Relaxed structures from a DFT study of the recoil ejection of SiF3 from the surface of Si(111), with one H on each top Si atom, then modified (added HF: 5.2 per nm²)

They can include metastable forms, forms that only their symmetry keeps from distorting, and reference structures, such as a clean host or a free molecule. Many lattices were held, and may come from another functional. Learned potentials proposed many of the starting structures, and made any amorphous part.

A slab (6 F, 24 H and 54 Si atoms), relaxed in r2SCAN with the first 27 atoms held:
84
Lattice="11.531 0 0 -5.7655 9.9861 0 0 0 27.1" pbc="T T F"
H 1.922 1.11 2
H 5.765 1.11 2
H 9.609 1.11 2
H 0 4.438 2
H 3.844 4.438 2
H 7.687 4.438 2
H -1.922 7.767 2
H 1.922 7.767 2
H 5.766 7.767 2
Si 1.922 1.11 3.496
Si 5.765 1.11 3.496
Si 9.609 1.11 3.496
Si 0 4.438 3.496
Si 3.844 4.438 3.496
Si 7.687 4.438 3.496
Si -1.922 7.767 3.496
Si 1.922 7.767 3.496
Si 5.766 7.767 3.496
Si 0 0 4.28
Si 3.844 0 4.28
Si 7.687 0 4.28
Si -1.922 3.329 4.28
Si 1.922 3.329 4.28
Si 5.766 3.329 4.28
Si -3.844 6.657 4.28
Si 0 6.657 4.28
Si 3.844 6.657 4.28
Si -0.004 0.008 6.623
Si 7.676 0.023 6.638
Si -1.926 3.336 6.641
Si 1.918 3.321 6.632
Si 5.741 3.319 6.639
Si -3.834 6.641 6.603
Si 0.009 6.655 6.636
Si 3.84 6.677 6.615
Si -1.912 9.972 6.628
Si -3.846 8.853 7.344
Si -0.002 2.221 7.426
Si 3.82 2.194 7.437
Si 7.672 2.25 7.444
Si 1.943 5.542 7.401
Si -1.923 5.557 7.429
Si 5.764 5.556 7.354
Si 0.009 8.869 7.433
Si 3.837 8.897 7.391
H 5.799 5.587 8.846
H -3.83 8.778 8.828
Si 1.978 5.558 9.74
Si 3.907 8.909 9.725
Si 3.781 2.08 9.797
Si 7.642 2.243 9.805
Si -0.037 2.269 9.777
Si -1.884 5.569 9.779
Si 0.095 8.854 9.784
H 5.182 8.259 10.128
Si 9.583 1.121 10.516
Si 0.043 4.487 10.491
Si 2.043 7.766 10.529
H -4.139 9.745 10.523
Si 5.758 1.073 10.57
Si 1.799 1.209 10.744
Si 3.656 4.236 10.682
H 4.992 4.874 10.652
Si 8.092 4.253 10.947
Si -1.576 7.618 10.853
H -2.825 8.39 11.027
H 6.009 6.768 11.326
H 9.575 1.105 12.008
H 0.034 4.519 11.981
H 2.027 7.761 12.019
H 5.76 1.072 12.062
H 8.918 3.757 12.094
Si 6.741 5.762 12.109
F 3.249 4.072 12.241
H -1.034 7.298 12.2
F 5.525 8.829 12.876
F -3.716 6.559 12.997
Si 1.755 1.461 13.083
F 5.761 5.075 13.163
H 1.235 2.775 13.519
H 3.097 1.22 13.667
Si -5.461 9.849 13.974
F 10.544 0.522 14.62
F -4.788 8.963 15.102
